Relaxed structures from a DFT study of C on N's site in YAl3N4 (Cm)

They can include metastable forms and reference structures, such as a clean host or a free molecule. Learned potentials proposed many of the starting structures, and made any amorphous part.

A periodic cell (Al27CN35Y9, charge +2, net moment 1 μB), relaxed in DD-RSH-CAM:
72
Lattice="0 -9.8123 0 9.1326 0 5.0285 -8.6343 -4.9061 5.0669" pbc="T T T"
N 0.11 -8.232 1.284
N 0.109 -1.601 1.283
N 0.121 -4.917 1.382
Al 1.813 -8.192 2.051
Al 1.838 -4.915 2.091
Al 1.812 -1.637 2.05
Al -1.33 -8.184 2.47
Al -1.358 -4.92 2.481
Al -1.33 -1.655 2.469
Al 4.385 -9.825 2.6
N -1.236 -9.826 3.428
N 4.721 -4.919 3.409
N 4.603 -8.14 3.477
N -1.281 -6.559 3.515
N -1.281 -3.281 3.516
N 4.604 -1.7 3.474
N 1.256 -8.193 3.895
N 1.256 -1.633 3.895
N -4.589 -9.821 3.958
N -4.575 -6.521 4.043
N 1.304 -4.913 3.963
N -4.578 -3.306 4.041
Al 0.381 -9.82 4.417
Al 6.204 -8.035 4.444
Al 0.409 -6.566 4.409
Al 6.337 -4.915 4.436
Al 0.409 -3.262 4.41
Al 6.205 -1.796 4.442
Al -5.478 -11.451 4.501
Al -5.476 -8.19 4.501
Al -5.56 -4.915 4.517
Y 8.84 -9.822 4.969
Y 3.121 -11.489 5.098
Y -8.604 -11.445 5.075
Y -2.684 -9.823 5.053
Y -8.603 -8.2 5.075
Y 3.12 -8.153 5.1
Y 3.25 -4.915 5.064
Y -2.672 -6.415 5.237
Y -2.675 -3.417 5.234
N -2.565 -11.514 6.385
N 3.37 -9.822 6.373
N 6.062 -8.194 6.446
N -2.565 -8.132 6.384
N 3.423 -6.527 6.438
N 3.423 -3.302 6.436
N 6.064 -1.637 6.446
N -5.84 -11.453 6.515
N 0.114 -9.822 6.503
N -5.84 -8.19 6.514
N 0.26 -6.622 6.451
N -5.814 -4.915 6.541
N 6.059 -4.915 6.495
N 0.261 -3.21 6.452
Al -0.305 -4.916 6.979
Al -0.823 -11.445 7.119
Al 5.079 -9.821 7.101
Al -0.823 -8.199 7.118
Al 5.117 -6.53 7.171
C -2.268 -4.916 7.182
Al 5.117 -3.3 7.17
Al -4.096 -11.443 7.491
Al 1.924 -9.825 7.524
Al -4.096 -8.208 7.49
Al 1.976 -3.244 7.549
Al 1.976 -6.593 7.55
N 2.042 -11.446 8.51
N 2.044 -8.204 8.51
N -1.623 -4.913 8.494
N 1.866 -4.919 8.527
N -1.401 -11.455 8.982
N -1.4 -8.186 8.981

A periodic cell (Al27CN35Y9, charge +1), relaxed in DD-RSH-CAM:
72
Lattice="0 -9.8123 0 9.1326 0 5.0285 -8.6343 -4.9061 5.0669" pbc="T T T"
N 0.114 -8.233 1.28
N 0.113 -1.602 1.279
N 0.12 -4.917 1.373
Al 1.82 -8.2 2.048
Al 1.819 -1.631 2.048
Al 1.838 -4.915 2.083
Al -1.331 -8.182 2.461
Al -1.354 -4.92 2.486
Al -1.33 -1.656 2.461
Al 4.435 -9.827 2.565
N -1.223 -9.825 3.42
N 4.711 -4.92 3.419
N 4.585 -8.128 3.476
N -1.268 -6.559 3.508
N -1.266 -3.282 3.508
N 4.583 -1.715 3.478
N 1.262 -8.194 3.894
N 1.261 -1.633 3.895
N -4.607 -9.821 3.952
N -4.58 -6.524 4.042
N 1.308 -4.915 3.954
N -4.585 -3.305 4.041
Al 0.386 -9.82 4.416
Al 6.225 -8.085 4.382
Al 0.412 -6.567 4.408
Al 6.332 -4.915 4.432
Al 0.413 -3.263 4.409
Al 6.227 -1.745 4.379
Al -5.484 -11.457 4.495
Al -5.482 -8.184 4.497
Al -5.552 -4.916 4.522
Y -2.693 -9.822 5.027
Y 8.846 -9.822 4.952
Y 3.127 -11.487 5.1
Y -8.615 -11.449 5.071
Y -8.614 -8.197 5.07
Y 3.127 -8.15 5.099
Y 3.246 -4.914 5.07
Y -2.667 -6.434 5.261
Y -2.669 -3.391 5.254
N -2.569 -11.471 6.387
N 3.37 -9.819 6.375
N -2.57 -8.174 6.386
N 6.062 -8.195 6.448
N 0.266 -6.616 6.448
N 3.42 -6.524 6.441
N 3.42 -3.302 6.441
N 0.265 -3.216 6.449
N 6.063 -1.634 6.449
N -5.842 -11.452 6.51
N 0.124 -9.822 6.499
N -5.842 -8.192 6.51
N -5.815 -4.916 6.541
N 6.06 -4.914 6.498
Al -0.411 -4.916 6.948
Al -0.829 -11.444 7.115
Al 5.081 -9.82 7.094
Al -0.829 -8.199 7.114
C -2.307 -4.924 7.072
Al 5.119 -6.536 7.172
Al 5.118 -3.292 7.171
Al -4.094 -11.44 7.496
Al 1.922 -9.824 7.522
Al -4.094 -8.211 7.495
Al 1.962 -6.58 7.546
Al 1.962 -3.258 7.546
N 2.032 -11.449 8.507
N 2.035 -8.2 8.507
N -1.658 -4.913 8.54
N 1.887 -4.919 8.542
N -1.405 -11.453 8.972
N -1.405 -8.188 8.971

A periodic cell (Al27CN35Y9, charge -1), relaxed in DD-RSH-CAM:
72
Lattice="0 -9.8123 0 9.1326 0 5.0285 -8.6343 -4.9061 5.0669" pbc="T T T"
N 0.141 -8.182 1.329
N 0.159 -4.907 1.335
N 0.141 -1.633 1.329
Al 1.837 -8.182 2.087
Al 1.858 -4.906 2.086
Al 1.837 -1.629 2.087
Al -1.323 -8.182 2.453
Al -1.308 -4.909 2.469
Al -1.323 -1.635 2.453
N -1.206 -9.814 3.448
N -1.174 -6.549 3.419
N 4.712 -4.909 3.442
N -1.174 -3.267 3.418
N 4.697 -8.176 3.461
N 4.694 -1.644 3.462
N -4.629 -9.81 3.982
N 1.288 -8.178 3.955
N -4.658 -6.553 3.953
N 1.301 -4.904 3.956
N -4.657 -3.256 3.954
N 1.289 -1.629 3.954
Al 6.321 -8.188 4.445
Al 6.321 -1.621 4.443
Al -5.521 -11.445 4.482
Al 0.401 -9.811 4.467
Al -5.524 -8.177 4.481
Al 0.404 -6.538 4.474
Al -5.488 -4.905 4.503
Al 6.325 -4.905 4.454
Al 0.404 -3.271 4.473
Y -2.708 -13.029 4.998
Y 3.205 -11.442 5.05
Y 3.205 -8.183 5.049
Y -2.71 -6.596 4.998
Y 3.221 -4.906 5.042
Y -8.626 -11.448 5.069
Y -2.699 -9.818 5.069
Y -8.627 -8.179 5.069
Y -8.607 -4.907 5.051
C -2.59 -4.907 6.289
N -2.556 -11.431 6.421
N 3.36 -9.812 6.398
N -2.557 -8.199 6.418
N 3.367 -6.543 6.373
N 3.368 -3.27 6.374
N -5.817 -11.451 6.536
N 0.114 -9.811 6.521
N -5.817 -8.173 6.536
N 6.028 -8.18 6.515
N 0.159 -6.561 6.522
N -5.874 -4.905 6.54
N 6.032 -4.905 6.509
N 0.159 -3.249 6.522
N 6.029 -1.631 6.513
Al -0.855 -11.457 7.143
Al 5.063 -9.812 7.137
Al -0.857 -8.165 7.141
Al 5.059 -6.544 7.126
Al -0.864 -4.905 7.091
Al 5.06 -3.267 7.126
Al -4.026 -11.461 7.523
Al 1.881 -9.815 7.504
Al -4.026 -8.17 7.523
Al 1.906 -6.544 7.505
Al -4.061 -4.911 7.474
Al 1.906 -3.273 7.505
N 2.002 -11.445 8.495
N 2 -8.184 8.494
N 2.029 -4.908 8.488
N -1.418 -11.449 9.022
N -1.419 -8.171 9.021
N -1.406 -4.903 9.019

A periodic cell (Al27CN35Y9, net moment 1 μB), relaxed in DD-RSH-CAM:
72
Lattice="0 -9.8123 0 9.1326 0 5.0285 -8.6343 -4.9061 5.0669" pbc="T T T"
N 0.135 -8.16 1.339
N 0.15 -4.901 1.329
N 0.135 -1.647 1.343
Al 1.827 -8.161 2.093
Al 1.849 -4.901 2.08
Al 1.829 -1.643 2.093
Al -1.333 -8.18 2.448
Al -1.319 -4.904 2.448
Al -1.337 -1.63 2.451
N -1.217 -9.809 3.446
N 4.699 -8.179 3.447
N -1.197 -6.541 3.426
N 4.716 -4.907 3.417
N -1.206 -3.264 3.435
N 4.705 -1.633 3.438
N -4.65 -6.545 3.95
N -4.62 -9.809 3.98
N 1.284 -8.171 3.961
N 1.29 -4.899 3.953
N -4.632 -3.262 3.962
N 1.289 -1.631 3.962
Al 6.323 -4.903 4.441
Al 6.331 -1.619 4.448
Al -5.519 -11.442 4.484
Al 0.397 -9.809 4.464
Al -5.525 -8.183 4.48
Al 6.329 -8.187 4.45
Al 0.402 -6.534 4.469
Al -5.51 -4.904 4.481
Al 0.403 -3.267 4.467
Y 3.216 -11.448 5.049
Y -2.717 -6.576 4.973
Y 3.221 -4.904 5.026
Y -2.704 -3.296 5.01
Y -2.696 -9.829 5.073
Y 3.206 -8.179 5.051
Y -8.588 -4.904 5.089
N -2.564 -11.489 6.39
N 3.356 -9.815 6.39
N -2.561 -8.165 6.386
N 3.363 -6.535 6.368
C -2.565 -4.941 6.412
N 3.367 -3.276 6.374
N -5.82 -11.447 6.533
N 0.098 -9.815 6.518
N -5.818 -8.171 6.531
N 6.022 -8.175 6.506
N 0.148 -6.555 6.527
N -5.881 -4.901 6.537
N 6.032 -4.903 6.499
N 0.142 -3.259 6.524
N 6.023 -1.63 6.504
Al -0.862 -11.459 7.139
Al 5.06 -9.809 7.133
Al -0.859 -8.17 7.135
Al 5.059 -6.538 7.108
Al 5.065 -3.268 7.117
Al -0.755 -4.907 7.167
Al -4.036 -11.459 7.509
Al 1.88 -9.817 7.5
Al -4.033 -8.17 7.504
Al 1.91 -6.548 7.504
Al -4.149 -4.903 7.53
Al 1.908 -3.267 7.503
N 2.008 -11.447 8.491
N 2.004 -8.184 8.489
N 2.012 -4.906 8.482
N -1.426 -11.448 9.007
N -1.426 -8.169 9.005
N -1.376 -4.902 9.042
Y 0.5 -11.443 10.086
Y 0.499 -8.174 10.086
